Relaxed crystal structures

SiTeO5 (I-4), relaxed in r2SCAN+rVV10:
{"group": "I-4", "cell": {"a": 6.257, "c": 3.814}, "sites": [["Si", "2a", 0, 0, 0], ["Te", "2c", 0, 0.5, 0.25], ["O", "2d", 0, 0.5, 0.75], ["O", "8g", 0.0655, 0.2044, 0.2412]]}

SiTeO5 (C2/c), relaxed in r2SCAN+rVV10:
{"group": "C2/c", "cell": {"a": 6.628, "b": 8.162, "c": 7.032, "beta": 115.38}, "sites": [["Te", "4b", 0, 0.5, 0], ["Si", "4e", 0, 0.1751, 0.25], ["O", "4e", 0, 0.5912, 0.25], ["O", "8f", 0.1959, 0.0612, 0.4159], ["O", "8f", 0.1016, 0.2916, 0.1239]]}

SiTeO5 (P212121), relaxed in r2SCAN+rVV10:
{"group": "P2_12_12_1", "cell": {"a": 8.525, "b": 8.925, "c": 4.806}, "sites": [["Te", "4a", 0.3567, 0.1064, 0.1183], ["Si", "4a", 0.0355, 0.2145, 0.3907], ["O", "4a", 0.3221, 0.9641, 0.4143], ["O", "4a", 0.2142, 0.2454, 0.282], ["O", "4a", 0.4938, 0.9631, 0.9561], ["O", "4a", 0.5246, 0.1828, 0.3306], ["O", "4a", 0.4005, 0.2457, 0.8337]]}

SiTeO5 (P-3c1), relaxed in r2SCAN+rVV10:
{"group": "P-3c1", "cell": {"a": 4.909, "c": 17.239}, "sites": [["O", "2b", 0, 0, 0], ["Si", "4c", 0, 0, 0.0926], ["O", "12g", 0.3348, 0.2898, 0.1219], ["Te", "4d", "2/3", "1/3", 0.1864], ["O", "6f", 0.3598, 0, 0.25]]}

SiTeO5 (C2), relaxed in r2SCAN+rVV10:
{"group": "C2", "cell": {"a": 8.555, "b": 4.897, "c": 42.339, "beta": 91.25}, "sites": [["O", "2a", 0, 0.138, 0], ["O", "4c", 0.6805, 0.1779, -0.0001], ["Te", "4c", 0.169, -0.002, 0.0257], ["O", "4c", 0.3379, 0.8579, 0.0514], ["O", "4c", 0.1575, 0.3181, 0.0515], ["O", "4c", 0.0184, 0.8181, 0.0513], ["Te", "4c", 0.5069, -0.002, 0.0771], ["O", "4c", 0.6759, 0.1381, 0.1028], ["O", "4c", 0.3563, 0.1779, 0.1027], ["O", "4c", 0.4954, 0.6778, 0.1029], ["Te", "4c", 0.8448, -0.002, 0.1285], ["O", "4c", 0.0138, 0.8577, 0.1542], ["O", "4c", 0.8335, 0.3182, 0.1543], ["O", "4c", 0.6942, 0.8183, 0.1541], ["Te", "4c", 0.1828, -0.002, 0.1799], ["O", "4c", 0.3512, 0.1381, 0.2057], ["O", "4c", 0.0326, 0.1771, 0.2056], ["O", "4c", 0.1714, 0.6788, 0.2058], ["Te", "4c", 0.5207, -0.002, 0.2315], ["O", "4c", 0.6888, 0.8765, 0.2578], ["O", "4c", 0.5004, 0.3074, 0.2579], ["O", "4c", 0.3797, 0.81, 0.2576], ["Si", "4c", 0.8571, -0.0022, 0.2696], ["O", "4c", 0.861, 0.0047, 0.3074], ["Si", "4c", 0.8555, 0.8952, 0.3431], ["O", "4c", 0.022, 0.7738, 0.3549], ["O", "4c", 0.8137, 0.1503, 0.3656], ["O", "4c", 0.7298, 0.6511, 0.3451], ["Si", "4c", 0.1875, 0.8947, 0.3673], ["O", "4c", 0.1801, 0.0009, 0.4033], ["Si", "4c", 0.1738, 0.8993, 0.4395], ["O", "4c", 0.3395, 0.7777, 0.4518], ["O", "4c", 0.133, 0.1586, 0.4613], ["O", "4c", 0.046, 0.6585, 0.4419], ["Si", "4c", 0.5054, 0.8996, 0.4639], ["O", "2b", 0, 0.5018, 0.5]]}

SiTeO5 (P21), relaxed in r2SCAN+rVV10:
{"group": "P2_1", "cell": {"a": 5.225, "b": 4.823, "c": 7.155, "beta": 92.64}, "sites": [["Te", "2a", 0.2505, 0, 0.0014], ["O", "2a", 0.9494, 0.1953, 0.9092], ["O", "2a", 0.5526, 0.8062, 0.0855], ["O", "2a", 0.2377, 0.1548, 0.2442], ["O", "2a", 0.7504, 0.3426, 0.242], ["Si", "2a", 0.9973, 0.2364, 0.3714], ["O", "2a", 0.1003, 0.4734, 0.5137]]}

SiTeO5 (P21), relaxed in r2SCAN+rVV10:
{"group": "P2_1", "cell": {"a": 5.207, "b": 4.906, "c": 32.576, "beta": 92.57}, "sites": [["Te", "2a", 0.25, -0.0001, 0], ["O", "2a", 0.9336, 0.18, 0.9846], ["O", "2a", 0.5668, 0.8202, 0.0153], ["O", "2a", 0.2381, 0.1404, 0.0548], ["O", "2a", 0.7381, 0.3594, 0.0547], ["Te", "2a", 0.2264, -0.0001, 0.1095], ["Te", "2a", 0.726, 0.5, 0.1094], ["O", "2a", 0.9093, 0.8206, 0.0943], ["O", "2a", 0.5423, 0.1807, 0.1249], ["O", "2a", 0.0435, 0.321, 0.1246], ["O", "2a", 0.4101, 0.6805, 0.0939], ["O", "2a", 0.218, 0.8576, 0.1642], ["O", "2a", 0.7118, 0.6408, 0.1642], ["Te", "2a", 0.1999, -0.0032, 0.219], ["Te", "2a", 0.7016, 0.4961, 0.2187], ["O", "2a", 0.8855, 0.1767, 0.2018], ["O", "2a", 0.5131, 0.8118, 0.236], ["O", "2a", 0.0166, 0.6771, 0.2337], ["O", "2a", 0.386, 0.3167, 0.2047], ["O", "2a", 0.1771, 0.1133, 0.2741], ["O", "2a", 0.7168, 0.3727, 0.2741], ["Si", "2a", 0.9727, 0.2745, 0.3015], ["O", "2a", 0.8611, 0.0847, 0.337], ["O", "2a", 0.1288, 0.5242, 0.3225], ["Si", "2a", 0.293, 0.615, 0.3632], ["O", "2a", 0.4011, 0.9171, 0.3557], ["Si", "2a", 0.64, 0.107, 0.3703], ["O", "2a", 0.5353, 0.4155, 0.3734], ["O", "2a", 0.1073, 0.617, 0.4016], ["O", "2a", 0.7596, 1.0046, 0.4141], ["Si", "2a", 0.9919, 0.8237, 0.4345], ["O", "2a", 0.8875, 0.644, 0.4716], ["O", "2a", 0.2133, 1.0307, 0.4515], ["Si", "2a", 0.331, 0.144, 0.4948], ["O", "2a", 0.4374, 0.4487, 0.4884]]}

SiTeO5 (Pnma), relaxed in r2SCAN+rVV10:
{"group": "Pnma", "cell": {"a": 7.198, "b": 6.307, "c": 7.399}, "sites": [["Si", "4c", 0.1272, 0.25, 0.1229], ["Te", "4c", 0.3761, 0.25, 0.7514], ["O", "4c", 0.1262, 0.25, 0.6647], ["O", "4c", 0.3116, 0.25, 0.9984], ["O", "4c", 0.4409, 0.25, 0.5014], ["O", "8d", 0.1256, 0.0499, 0.2593]]}

TeO3 (Pm-3m), relaxed in r2SCAN+rVV10:
{"group": "Pm-3m", "cell": {"a": 3.758}, "sites": [["Te", "1a", 0, 0, 0], ["O", "3d", 0.5, 0, 0]]}

SiTeO5 (Fddd), relaxed in r2SCAN+rVV10:
{"group": "Fddd", "origin": 1, "cell": {"a": 11.653, "b": 10.568, "c": 15.506}, "sites": [["Te", "16e", 0.1259, 0, 0], ["O", "16f", 0, 0.1213, 0], ["Si", "16g", 0, 0, 0.1806], ["O", "32h", 0.1176, 0.988, 0.1237], ["O", "32h", 0.2383, 0.1274, 0.0056]]}

SiTeO5 (P21/c), relaxed in r2SCAN+rVV10:
{"group": "P2_1/n", "cell": {"a": 11.903, "b": 4.583, "c": 5.062, "beta": 103.98}, "sites": [["Te", "4e", 0.1325, 0.2606, 0.2889], ["Si", "4e", 0.8575, 0.2734, 0.2079], ["O", "4e", 0.9875, 0.0931, 0.2443], ["O", "4e", 0.1019, 0.4273, 0.9486], ["O", "4e", 0.894, 0.4057, 0.5256], ["O", "4e", 0.2067, 0.0752, 0.6325], ["O", "4e", 0.8017, 0.0893, 0.8847]]}

SiTeO5 (Pna21), relaxed in r2SCAN+rVV10:
{"group": "Pna2_1", "cell": {"a": 11.061, "b": 6.438, "c": 5.138}, "sites": [["Te", "4a", 0.0607, 0.1689, 0], ["Si", "4a", 0.1562, 0.47, 0.5188], ["O", "4a", 0.9849, 0.9476, 0.1742], ["O", "4a", 0.1352, 0.3874, 0.8144], ["O", "4a", 0.1102, 0.3015, 0.309], ["O", "4a", 0.2009, 0.0026, 0.9784], ["O", "4a", 0.9092, 0.307, 0.9928]]}

SiTeO5 (Pnma), relaxed in r2SCAN+rVV10:
{"group": "Pnma", "cell": {"a": 5.14, "b": 12.45, "c": 5.028}, "sites": [["Si", "4c", 0.0825, 0.25, 0.0803], ["Te", "4a", 0, 0, 0], ["O", "4c", 0.3825, 0.25, 0.1726], ["O", "8d", 0.0251, 0.1458, 0.8902], ["O", "8d", 0.1852, 0.0369, 0.3183]]}
